Relaxed structures: P31c Si3N4(10-10) on P63mc AlN(11-20)

2 cells of Si3N4(10-10) on 3 of AlN(11-20), with [0001] along [1-100]; the film is strained by −3.7% and −4.3% in the plane and +2.6% along its normal. The learned potential PET-MAD placed the film on the substrate, for up to three pairs of terminations. DFT then relaxed up to 6 Å on each side of the interface, with the rest of the substrate held and the rest of the film rigid, and the same atoms of each slab alone.

The interface (72 Al, 168 N and 72 Si atoms), relaxed in r2SCAN+rVV10:
312
Lattice="0 5.3721 0 -14.9154 0 0 0 0 51.2" pbc="T T F"
N -11.808 0.896 6.544
N -6.837 0.896 6.544
N -1.865 0.896 6.544
N -14.293 4.478 6.545
N -9.321 4.478 6.545
N -4.349 4.478 6.545
Al -10.046 0.734 6.715
Al -5.074 0.734 6.715
Al -0.102 0.734 6.715
Al -12.53 4.64 6.712
Al -7.559 4.64 6.712
Al -2.587 4.64 6.712
Al -12.428 1.804 8.027
Al -7.456 1.804 8.027
Al -2.484 1.804 8.027
Al -9.943 3.568 8.026
Al -4.971 3.568 8.026
Al 0.001 3.568 8.026
N -14.324 1.79 8.065
N -9.353 1.79 8.065
N -4.381 1.79 8.065
N -11.838 3.582 8.063
N -6.867 3.582 8.063
N -1.895 3.582 8.063
N -11.853 0.905 9.62
Al -9.953 0.891 9.639
N -6.881 0.905 9.62
Al -4.981 0.891 9.639
N -1.909 0.905 9.62
Al -0.009 0.891 9.639
N -14.338 4.468 9.62
Al -12.438 4.482 9.638
N -9.366 4.468 9.62
Al -7.466 4.482 9.638
N -4.395 4.468 9.62
Al -2.494 4.482 9.638
N -14.333 1.79 11.173
Al -12.438 1.794 11.175
N -9.361 1.79 11.173
Al -7.466 1.794 11.175
N -4.39 1.79 11.173
Al -2.494 1.794 11.175
N -11.848 3.582 11.172
Al -9.952 3.579 11.174
N -6.876 3.582 11.172
Al -4.98 3.579 11.174
N -1.904 3.582 11.172
Al -0.009 3.579 11.174
N -11.849 0.895 12.721
Al -9.952 0.895 12.721
N -6.878 0.895 12.721
Al -4.98 0.895 12.721
N -1.906 0.895 12.721
Al -0.008 0.895 12.721
N -14.335 4.477 12.721
Al -12.438 4.477 12.721
N -9.364 4.477 12.721
Al -7.466 4.477 12.721
N -4.392 4.477 12.721
Al -2.494 4.477 12.721
N -14.335 1.791 14.272
Al -12.438 1.791 14.272
N -9.364 1.791 14.272
Al -7.466 1.791 14.272
N -4.392 1.791 14.272
Al -2.494 1.791 14.272
N -11.849 3.581 14.272
Al -9.952 3.581 14.272
N -6.878 3.581 14.272
Al -4.98 3.581 14.272
N -1.906 3.581 14.272
Al -0.008 3.581 14.272
N -11.849 0.895 15.823
Al -9.952 0.895 15.823
N -6.878 0.895 15.823
Al -4.98 0.895 15.823
N -1.906 0.895 15.823
Al -0.008 0.895 15.823
N -14.335 4.477 15.823
Al -12.438 4.477 15.823
N -9.364 4.477 15.823
Al -7.466 4.477 15.823
N -4.392 4.477 15.823
Al -2.494 4.477 15.823
N -14.335 1.791 17.374
Al -12.438 1.791 17.374
N -9.364 1.791 17.374
Al -7.466 1.791 17.374
N -4.392 1.791 17.374
Al -2.494 1.791 17.374
N -11.849 3.581 17.374
Al -9.952 3.581 17.374
N -6.878 3.581 17.374
Al -4.98 3.581 17.374
N -1.906 3.581 17.374
Al -0.008 3.581 17.374
Al -14.904 0.889 18.918
N -6.909 0.888 18.921
Al -5.007 0.882 18.867
N -1.879 0.885 18.911
N -14.308 4.471 18.938
Al -12.417 4.481 18.943
Al -7.484 4.468 18.925
N -4.398 4.484 18.893
Al -2.498 4.483 18.901
N -11.848 0.917 18.978
Al -9.951 0.917 18.97
N -9.388 4.477 18.968
N -4.359 1.812 20.323
Al -2.488 1.8 20.443
Al -4.998 3.557 20.42
N -1.868 3.565 20.406
N -14.318 1.779 20.474
Al -7.475 1.772 20.505
N -11.866 3.614 20.549
N -6.904 3.559 20.46
Al -0.004 3.568 20.477
Al -12.42 1.795 20.575
N -9.39 1.797 20.57
Al -9.95 3.613 20.555
Al -4.834 0.832 21.793
N -6.754 0.832 21.944
N -4.321 4.468 21.871
Al -2.485 4.47 21.914
N -1.99 0.891 22.025
Al -0.131 0.909 21.968
Al -7.395 4.453 22.041
N -14.474 4.498 22.116
Al -12.564 4.515 22.053
N -11.847 0.901 22.224
Al -9.88 0.953 22.222
N -9.35 4.514 22.19
N -4.48 1.755 23.344
N -14.529 1.909 23.395
N -6.507 3.581 23.418
Al -6.335 1.71 23.517
N -2.29 3.535 23.512
Al -4.388 3.624 23.541
N -9.15 1.989 23.646
N -12.054 3.549 23.558
Al -10.122 3.533 23.586
Al -0.452 3.577 23.581
Al -2.648 1.653 23.732
Al -12.583 1.689 23.803
Si -0.024 1.445 25.023
Si -12.957 4.026 24.991
Si -6.677 4.193 24.958
N -13.667 0.266 25.12
N -6.775 0.601 25.071
Si -8.412 1.587 25.167
N -1.664 1.16 25.289
N -14.443 3.149 25.524
N -4.954 4.256 25.569
N -11.92 1.971 25.723
N -7.581 3.058 25.84
N -4.093 1.621 26.048
N -11.701 4.498 26.044
N -9.388 0.669 26.055
Si -5.279 0.5 26.252
Si -12.491 0.562 26.441
Si -4.364 3.098 26.814
Si -2.276 1.498 26.953
Si -11.653 3.106 26.969
Si -14.589 3.15 27.34
Si -7.236 3.047 27.547
N -2.807 3.11 27.492
Si -9.512 1.293 27.564
N -0.528 1.705 27.614
N -10.265 2.829 27.83
N -5.591 0.391 27.964
N -13.018 3.141 28.043
N -5.592 3.091 28.02
N -0.477 4.434 28.036
N -13.035 0.509 28.067
N -2.824 0.353 28.205
N -7.98 1.708 28.201
N -7.968 4.39 28.206
N -10.35 0.179 28.517
Si -14.685 0.508 28.578
Si -2.078 4.213 28.571
Si -7.13 0.381 28.716
Si -9.549 4.069 28.738
Si -4.274 0.464 29.099
Si -11.823 0.425 29.268
Si -12.79 3.116 29.75
Si -5.31 3.115 29.733
N -4.389 1.758 30.215
N -4.413 4.484 30.153
N -14.765 0.365 30.334
N -11.866 1.781 30.258
N -1.911 3.869 30.286
N -11.959 4.467 30.295
N -7.22 0.304 30.419
N -9.365 3.767 30.397
N -14.184 2.988 30.701
N -6.726 2.988 30.701
Si -7.848 4.214 31.009
Si -0.39 4.214 31.009
Si -10.666 4.209 31.38
Si -3.209 4.209 31.38
Si -14.396 1.522 31.557
Si -6.938 1.522 31.557
Si -11.577 1.529 31.928
Si -4.12 1.529 31.928
N -10.454 0.304 32.235
N -2.997 0.304 32.235
N -13.098 1.151 32.605
N -5.64 1.151 32.605
N -10.998 3.018 32.556
N -3.54 3.018 32.556
N -8.177 1.78 32.725
N -0.719 1.78 32.725
N -8.131 4.452 32.704
N -0.673 4.452 32.704
Si -9.053 0.424 33.202
Si -1.596 0.424 33.202
Si -8.058 3.129 33.757
Si -0.6 3.129 33.757
Si -13.283 1.469 34.288
Si -5.826 1.469 34.288
Si -10.905 3.127 34.277
Si -3.447 3.127 34.277
N -14.057 2.963 34.598
N -6.599 2.963 34.598
N -9.319 0.441 34.911
N -1.861 0.441 34.911
N -11.705 1.75 34.861
N -4.247 1.75 34.861
N -9.32 3.128 34.908
N -1.862 3.128 34.908
N -11.704 4.436 34.959
N -4.246 4.436 34.959
N -14.056 0.277 35.222
N -6.598 0.277 35.222
Si -10.903 0.442 35.541
Si -3.446 0.442 35.541
Si -13.283 4.155 35.531
Si -5.825 4.155 35.531
Si -8.057 0.444 36.062
Si -0.6 0.444 36.062
Si -9.053 3.112 36.616
Si -1.596 3.112 36.616
N -8.13 1.768 37.114
N -0.672 1.768 37.114
N -8.177 4.468 37.095
N -0.719 4.468 37.095
N -13.097 3.837 37.213
N -5.639 3.837 37.213
N -10.996 0.33 37.262
N -3.538 0.33 37.262
N -10.455 2.988 37.582
N -2.998 2.988 37.582
Si -11.577 4.214 37.89
Si -4.119 4.214 37.89
Si -14.395 4.209 38.261
Si -6.938 4.209 38.261
Si -10.667 1.522 38.438
Si -3.21 1.522 38.438
Si -7.848 1.529 38.809
Si -0.391 1.529 38.809
N -14.183 0.304 39.116
N -6.726 0.304 39.116
N -14.727 3.018 39.437
N -7.269 3.018 39.437
N -9.369 1.151 39.486
N -1.911 1.151 39.486
N -11.917 1.791 39.557
N -4.459 1.791 39.557
N -11.831 4.445 39.575
N -4.373 4.445 39.575
Si -12.758 0.421 40.043
Si -5.3 0.421 40.043
Si -11.765 3.107 40.623
Si -4.307 3.107 40.623
Si -9.555 1.43 41.196
Si -2.097 1.43 41.196
Si -14.636 3.078 41.167
Si -7.178 3.078 41.167
N -10.358 2.907 41.547
N -2.901 2.907 41.547
N -13.006 0.41 41.721
N -5.548 0.41 41.721
N -7.942 1.657 41.668
N -0.484 1.657 41.668
N -13.039 3.06 41.745
N -5.581 3.06 41.745
N -7.891 4.259 42.146
N -0.434 4.259 42.146
N -10.233 0.243 42.17
N -2.776 0.243 42.17
Si -14.591 0.368 42.307
Si -7.134 0.368 42.307
Si -11.743 0.397 42.887
Si -4.285 0.397 42.887
Si -10.055 3.988 42.904
Si -2.597 3.988 42.904
Si -12.617 3.111 43.428
Si -5.16 3.111 43.428
N -11.615 4.335 43.712
N -4.157 4.335 43.712
Si -7.844 3.976 43.997
Si -0.386 3.976 43.997
N -14.655 0.244 44.1
N -7.198 0.244 44.1
N -12.117 1.57 44.056
N -4.659 1.57 44.056
N -9.301 3.395 44.265
N -1.843 3.395 44.265
N -13.99 3.052 44.52
N -6.532 3.052 44.52
Si -13.677 1.421 44.682
Si -6.219 1.421 44.682

The strained slab of P31c Si3N4(10-10) alone (96 N and 72 Si atoms), relaxed in r2SCAN+rVV10:
168
Lattice="0 5.3721 0 -14.9154 0 0 0 0 33.6" pbc="T T F"
Si -13.703 4.137 7.059
Si -6.244 4.137 7.059
N -14.006 0.387 7.166
N -6.548 0.387 7.166
N -9.323 0.742 7.4
N -1.866 0.743 7.4
N -14.68 2.95 7.571
N -7.221 2.95 7.571
Si -7.861 1.314 7.684
Si -0.404 1.314 7.684
N -12.138 4.276 7.655
N -4.68 4.275 7.655
N -11.612 1.675 7.97
N -4.154 1.674 7.97
Si -12.623 0.459 8.262
Si -5.165 0.459 8.262
Si -10.047 1.319 8.792
Si -2.589 1.32 8.793
Si -11.744 3.101 8.815
Si -4.286 3.1 8.815
Si -14.598 3.067 9.382
Si -7.14 3.066 9.382
N -7.905 1.575 9.521
N -0.447 1.576 9.521
N -10.239 2.937 9.535
N -2.78 2.937 9.536
N -13.047 0.389 9.947
N -5.589 0.389 9.946
N -13.015 3.105 9.978
N -5.557 3.105 9.978
N -7.949 4.347 10.028
N -0.491 4.347 10.028
N -10.368 0.226 10.133
N -2.911 0.225 10.134
Si -14.648 0.402 10.522
Si -7.19 0.401 10.522
Si -9.561 4.127 10.507
Si -2.103 4.127 10.507
Si -11.769 0.435 11.073
Si -4.311 0.434 11.073
Si -12.761 3.119 11.663
Si -5.303 3.118 11.663
N -11.836 1.768 12.13
N -4.379 1.768 12.13
N -11.918 4.49 12.139
N -4.46 4.49 12.139
N -14.77 0.37 12.247
N -7.312 0.37 12.247
N -9.375 3.855 12.213
N -1.917 3.855 12.214
N -14.187 3.001 12.591
N -6.729 3.001 12.591
Si -7.851 4.226 12.9
Si -0.393 4.226 12.9
Si -10.669 4.221 13.27
Si -3.211 4.221 13.27
Si -14.399 1.534 13.448
Si -6.941 1.534 13.448
Si -11.58 1.541 13.819
Si -4.122 1.541 13.819
N -10.457 0.316 14.126
N -2.999 0.316 14.126
N -11 3.03 14.447
N -3.543 3.03 14.447
N -13.1 1.163 14.495
N -5.642 1.163 14.495
N -8.179 1.792 14.615
N -0.722 1.792 14.615
N -8.133 4.465 14.595
N -0.675 4.465 14.595
Si -9.056 0.437 15.093
Si -1.598 0.437 15.093
Si -8.06 3.141 15.648
Si -0.602 3.141 15.648
Si -13.286 1.481 16.178
Si -5.828 1.481 16.178
Si -10.907 3.14 16.168
Si -3.45 3.14 16.168
N -14.059 2.975 16.489
N -6.601 2.975 16.489
N -9.321 0.453 16.802
N -1.863 0.453 16.802
N -11.707 1.763 16.751
N -4.25 1.763 16.751
N -9.323 3.14 16.798
N -1.865 3.14 16.798
N -11.707 4.449 16.85
N -4.249 4.449 16.85
N -14.059 0.29 17.112
N -6.601 0.29 17.112
Si -10.906 0.454 17.432
Si -3.448 0.454 17.432
Si -13.286 4.167 17.421
Si -5.828 4.167 17.421
Si -8.06 0.457 17.953
Si -0.602 0.457 17.953
Si -9.056 3.125 18.507
Si -1.598 3.125 18.507
N -8.132 1.781 19.005
N -0.675 1.781 19.005
N -8.18 4.48 18.986
N -0.722 4.48 18.986
N -13.099 3.849 19.104
N -5.641 3.849 19.104
N -10.998 0.342 19.152
N -3.54 0.342 19.152
N -10.458 3.001 19.473
N -3 3.001 19.473
Si -11.58 4.226 19.781
Si -4.122 4.226 19.781
Si -14.398 4.221 20.151
Si -6.94 4.221 20.151
Si -10.67 1.534 20.329
Si -3.212 1.534 20.329
Si -7.851 1.541 20.7
Si -0.393 1.541 20.7
N -14.186 0.316 21.007
N -6.728 0.316 21.007
N -14.729 3.03 21.328
N -7.272 3.03 21.328
N -9.371 1.163 21.376
N -1.914 1.163 21.376
N -11.919 1.804 21.448
N -4.461 1.804 21.448
N -11.833 4.457 21.465
N -4.376 4.457 21.465
Si -12.76 0.434 21.933
Si -5.303 0.434 21.933
Si -11.767 3.12 22.513
Si -4.309 3.12 22.513
Si -9.557 1.442 23.087
Si -2.099 1.442 23.087
Si -14.639 3.09 23.058
Si -7.181 3.09 23.058
N -10.361 2.919 23.437
N -2.903 2.919 23.437
N -13.009 0.423 23.612
N -5.551 0.423 23.612
N -7.944 1.67 23.558
N -0.486 1.67 23.558
N -13.041 3.072 23.636
N -5.583 3.072 23.636
N -7.894 4.271 24.037
N -0.436 4.271 24.037
N -10.236 0.256 24.061
N -2.778 0.256 24.061
Si -14.594 0.38 24.198
Si -7.136 0.38 24.198
Si -11.746 0.41 24.778
Si -4.288 0.41 24.778
Si -10.057 4 24.794
Si -2.6 4 24.794
Si -12.62 3.123 25.319
Si -5.162 3.123 25.319
N -11.617 4.347 25.603
N -4.16 4.347 25.603
N -12.12 1.582 25.947
N -4.662 1.582 25.947
Si -7.847 3.989 25.887
Si -0.389 3.989 25.887
N -14.658 0.256 25.991
N -7.2 0.256 25.991
N -9.303 3.407 26.155
N -1.845 3.407 26.155
N -13.993 3.064 26.411
N -6.535 3.064 26.411
Si -13.679 1.433 26.572
Si -6.221 1.433 26.572

The strained slab of P31c Si3N4(10-10) alone (96 N and 72 Si atoms), relaxed in r2SCAN+rVV10:
168
Lattice="0 5.3721 0 -14.9154 0 0 0 0 34.56" pbc="T T F"
N -9.577 5.266 6.877
N -2.12 5.266 6.877
N -14.3 0.743 6.957
N -6.842 0.743 6.957
N -11.664 2.034 7.405
N -4.206 2.034 7.404
Si -8.048 5.206 7.532
Si -0.59 5.206 7.532
Si -10.364 1.026 7.722
Si -2.907 1.026 7.722
Si -13.073 1.025 8.014
Si -5.615 1.024 8.015
Si -12.012 3.316 8.667
Si -4.554 3.316 8.667
N -12.76 4.875 8.91
N -5.301 4.875 8.91
N -7.985 4.435 9.103
N -0.527 4.436 9.103
N -13.21 2.234 9.256
N -5.753 2.234 9.256
N -10.055 0.828 9.386
N -2.597 0.828 9.385
N -10.614 3.421 9.662
N -3.156 3.421 9.662
Si -9.493 4.668 9.923
Si -2.035 4.668 9.923
Si -14.057 4.629 10.157
Si -6.599 4.629 10.157
Si -10.394 1.986 10.567
Si -2.936 1.987 10.566
Si -13.284 1.966 10.912
Si -5.826 1.966 10.912
N -14.324 0.67 11.158
N -6.866 0.67 11.158
N -11.727 1.617 11.548
N -4.269 1.617 11.548
N -13.834 3.491 11.468
N -6.376 3.49 11.468
N -9.208 4.878 11.613
N -1.75 4.878 11.613
N -9.139 2.213 11.69
N -1.682 2.213 11.69
Si -8.263 0.833 12.123
Si -0.806 0.833 12.123
Si -9.27 3.579 12.694
Si -1.813 3.579 12.694
Si -11.509 1.937 13.216
Si -4.051 1.937 13.216
Si -13.888 3.596 13.205
Si -6.43 3.596 13.205
N -10.736 3.432 13.526
N -3.278 3.432 13.526
N -8.016 0.91 13.839
N -0.559 0.91 13.839
N -13.088 2.219 13.789
N -5.63 2.219 13.789
N -8.015 3.596 13.836
N -0.557 3.596 13.836
N -13.088 4.905 13.887
N -5.631 4.905 13.887
N -10.736 0.746 14.15
N -3.279 0.746 14.15
Si -13.889 0.911 14.469
Si -6.431 0.911 14.469
Si -11.509 4.623 14.459
Si -4.051 4.623 14.459
Si -9.277 0.913 14.99
Si -1.82 0.913 14.99
Si -8.281 3.581 15.544
Si -0.824 3.581 15.544
N -9.205 2.237 16.043
N -1.747 2.237 16.043
N -9.158 4.936 16.023
N -1.7 4.936 16.023
N -11.696 4.306 16.142
N -4.238 4.306 16.142
N -13.797 0.798 16.19
N -6.339 0.798 16.19
N -14.337 3.457 16.51
N -6.879 3.457 16.51
Si -13.216 4.683 16.819
Si -5.758 4.683 16.819
Si -10.397 4.677 17.189
Si -2.94 4.677 17.189
Si -14.125 1.99 17.367
Si -6.668 1.99 17.367
Si -9.486 1.997 17.738
Si -2.029 1.997 17.738
N -10.609 0.773 18.045
N -3.152 0.773 18.045
N -7.966 1.619 18.414
N -0.508 1.619 18.414
N -10.066 3.487 18.366
N -2.608 3.487 18.366
N -12.887 2.249 18.534
N -5.429 2.249 18.534
N -12.933 4.921 18.513
N -5.475 4.921 18.513
Si -12.01 0.893 19.011
Si -4.553 0.893 19.011
Si -13.006 3.597 19.566
Si -5.548 3.597 19.566
Si -7.78 1.937 20.097
Si -0.323 1.937 20.097
Si -10.159 3.596 20.086
Si -2.701 3.596 20.086
N -14.465 3.432 20.408
N -7.007 3.432 20.408
N -11.745 0.91 20.72
N -4.287 0.91 20.72
N -9.359 2.219 20.67
N -1.901 2.219 20.67
N -11.744 3.596 20.717
N -4.286 3.596 20.717
N -9.36 4.905 20.769
N -1.902 4.905 20.769
N -14.465 0.746 21.031
N -7.008 0.746 21.031
Si -7.78 4.623 21.34
Si -0.323 4.623 21.34
Si -10.16 0.911 21.351
Si -2.703 0.911 21.351
Si -13.006 0.913 21.871
Si -5.549 0.913 21.871
Si -11.99 3.535 22.431
Si -4.532 3.535 22.431
N -12.941 2.213 22.939
N -5.483 2.213 22.939
N -12.868 4.913 22.863
N -5.41 4.913 22.863
N -7.996 4.299 23.005
N -0.539 4.299 23.005
N -10.102 0.812 23.084
N -2.645 0.812 23.084
N -10.595 3.367 23.39
N -3.137 3.367 23.39
Si -9.553 4.661 23.641
Si -2.095 4.661 23.641
Si -14.122 4.684 23.985
Si -6.664 4.684 23.985
Si -10.328 1.955 24.393
Si -2.871 1.955 24.393
Si -13.225 1.994 24.631
Si -5.768 1.994 24.631
N -14.351 0.748 24.878
N -6.893 0.748 24.878
N -13.78 3.529 25.166
N -6.322 3.529 25.166
N -9.475 4.925 25.295
N -2.018 4.925 25.295
N -11.717 1.752 25.438
N -4.259 1.752 25.438
N -9.03 2.203 25.63
N -1.572 2.203 25.63
Si -8.286 0.644 25.877
Si -0.828 0.644 25.877
Si -9.344 3.718 26.537
Si -1.886 3.718 26.537
Si -14.091 3.723 26.827
Si -6.633 3.723 26.827
Si -11.784 2.512 27.019
Si -4.326 2.512 27.019
N -7.932 4.731 27.151
N -0.474 4.731 27.151
N -10.583 3.439 27.58
N -3.125 3.439 27.58
N -13.321 2.578 27.674
N -5.863 2.578 27.674
